Relaxed surfaces of TaWB (Cmcm)

Miller indices refer to the conventional cell with roughly a = 3.3 Å, b = 15.0 Å, c = 3.2 Å. A slab's termination, or an adsorbate's site, needn't be the most stable one. Unless it was free, the lattice is the bulk crystal's, which may come from another functional.

A (041) slab (8 B, 8 Ta and 8 W atoms), relaxed in RPBE:
24
Lattice="3.2835 0 0 1.6417 9.8674 0 0 0 24.1054" pbc="T T F"
B 3.284 4.765 7.694
Ta 1.642 3.197 8.216
W 3.284 0.813 8.306
W 3.283 8.636 8.538
Ta 1.642 6.163 8.6
B 3.284 4.571 9.43
B 3.284 2.731 9.915
Ta 1.642 1.122 10.607
W 1.642 8.652 10.677
W 3.284 6.466 10.942
Ta 1.642 4.123 11.077
B 3.284 2.501 11.778
B 3.283 0.667 12.327
Ta 3.283 8.912 13.028
W 1.641 6.569 13.163
W 3.283 4.383 13.428
Ta 1.642 2.046 13.499
B 3.283 0.437 14.19
B 1.642 8.464 14.676
Ta 3.283 6.872 15.505
W 1.642 4.399 15.567
W 3.283 2.355 15.799
Ta 3.284 9.838 15.889
B 1.642 8.27 16.412

A (041) slab with CO added as an adsorbate (16 B, 1 C, 1 O, 16 Ta and 16 W atoms), relaxed in RPBE with the first 24 atoms held:
50
Lattice="6.567 0 0 1.6417 9.8674 0 0 0 24.1054" pbc="T T F"
B 3.284 4.765 6.444
B 6.567 4.765 6.444
Ta 1.642 3.197 6.966
Ta 4.925 3.197 6.966
W 3.284 0.813 7.056
W 6.567 0.813 7.056
W 3.283 8.636 7.288
W 6.567 8.636 7.288
Ta 1.642 6.163 7.35
Ta 4.925 6.163 7.35
B 3.284 4.571 8.18
B 6.567 4.571 8.18
B 3.284 2.731 8.665
B 6.567 2.731 8.665
Ta 1.642 1.122 9.357
Ta 4.925 1.122 9.357
W 1.642 8.652 9.427
W 4.925 8.652 9.427
W 3.284 6.466 9.692
W 6.567 6.466 9.692
Ta 1.642 4.123 9.827
Ta 4.925 4.123 9.827
B 3.284 2.501 10.528
B 6.567 2.501 10.528
B 3.28 0.662 11.073
B 6.568 0.664 11.075
Ta 3.279 8.919 11.79
Ta 6.566 8.909 11.783
W 1.639 6.573 11.919
W 4.921 6.579 11.909
Ta 1.64 2.038 12.229
Ta 4.935 2.032 12.202
W 3.282 4.388 12.191
W 6.568 4.387 12.188
B 3.28 0.435 12.959
B 6.568 0.44 12.964
B 1.642 8.485 13.436
B 4.919 8.471 13.434
Ta 3.26 6.9 14.242
Ta 6.567 6.867 14.247
W 4.925 4.478 14.309
W 1.631 4.398 14.361
W 3.374 2.324 14.53
W 6.462 2.356 14.543
Ta 6.549 9.803 14.655
Ta 1.624 0.008 14.755
B 1.625 8.26 15.174
B 4.898 8.273 15.174
C 1.765 2.246 15.718
O 0.881 1.488 16.381

A (041) slab with CO added as an adsorbate (16 B, 1 C, 1 O, 16 Ta and 16 W atoms), relaxed in RPBE with the first 24 atoms held:
50
Lattice="6.567 0 0 1.6417 9.8674 0 0 0 24.1054" pbc="T T F"
B 3.284 4.765 6.444
B 6.567 4.765 6.444
Ta 1.642 3.197 6.966
Ta 4.925 3.197 6.966
W 3.284 0.813 7.056
W 6.567 0.813 7.056
W 3.283 8.636 7.288
W 6.567 8.636 7.288
Ta 1.642 6.163 7.35
Ta 4.925 6.163 7.35
B 3.284 4.571 8.18
B 6.567 4.571 8.18
B 3.284 2.731 8.665
B 6.567 2.731 8.665
Ta 1.642 1.122 9.357
Ta 4.925 1.122 9.357
W 1.642 8.652 9.427
W 4.925 8.652 9.427
W 3.284 6.466 9.692
W 6.567 6.466 9.692
Ta 1.642 4.123 9.827
Ta 4.925 4.123 9.827
B 3.284 2.501 10.528
B 6.567 2.501 10.528
B 3.283 0.669 11.079
B 6.567 0.668 11.079
Ta 3.283 8.915 11.782
Ta 6.569 8.916 11.781
W 1.643 6.573 11.902
W 4.926 6.573 11.902
Ta 1.629 2.041 12.247
Ta 4.937 2.042 12.248
W 3.286 4.377 12.185
W 6.568 4.386 12.17
B 3.284 0.441 12.951
B 6.567 0.422 12.954
B 1.642 8.463 13.422
B 4.927 8.47 13.421
Ta 3.284 6.87 14.237
Ta 6.572 6.877 14.238
W 1.633 4.406 14.306
W 4.935 4.406 14.307
W 6.572 2.369 14.518
W 3.287 2.326 14.633
Ta 3.28 9.815 14.658
Ta 6.571 9.814 14.661
B 4.925 8.244 15.147
B 1.646 8.256 15.158
C 3.299 1.578 16.519
O 3.306 1.261 17.651

A (041) slab with CO added as an adsorbate (16 B, 1 C, 1 O, 16 Ta and 16 W atoms), relaxed in RPBE with the first 24 atoms held:
50
Lattice="6.567 0 0 1.6417 9.8674 0 0 0 24.1054" pbc="T T F"
B 3.284 4.765 6.444
B 6.567 4.765 6.444
Ta 1.642 3.197 6.966
Ta 4.925 3.197 6.966
W 3.284 0.813 7.056
W 6.567 0.813 7.056
W 3.283 8.636 7.288
W 6.567 8.636 7.288
Ta 1.642 6.163 7.35
Ta 4.925 6.163 7.35
B 3.284 4.571 8.18
B 6.567 4.571 8.18
B 3.284 2.731 8.665
B 6.567 2.731 8.665
Ta 1.642 1.122 9.357
Ta 4.925 1.122 9.357
W 1.642 8.652 9.427
W 4.925 8.652 9.427
W 3.284 6.466 9.692
W 6.567 6.466 9.692
Ta 1.642 4.123 9.827
Ta 4.925 4.123 9.827
B 3.284 2.501 10.528
B 6.567 2.501 10.528
B 3.281 0.663 11.074
B 6.57 0.663 11.071
Ta 3.282 8.919 11.792
Ta 6.563 8.908 11.779
W 1.636 6.569 11.926
W 4.92 6.577 11.909
Ta 1.64 2.039 12.234
Ta 4.94 2.028 12.203
W 3.286 4.388 12.188
W 6.576 4.39 12.194
B 3.288 0.438 12.947
B 6.558 0.446 12.947
B 1.635 8.49 13.434
B 4.914 8.474 13.434
Ta 3.255 6.88 14.248
W 4.893 4.471 14.282
Ta 6.555 6.896 14.266
W 1.588 4.471 14.382
W 3.329 2.344 14.527
W 6.503 2.305 14.551
Ta 6.561 9.835 14.653
Ta 3.274 9.864 14.699
B 1.643 8.29 15.172
B 4.904 8.275 15.17
C 1.787 2.55 15.774
O 0.857 3.32 16.321
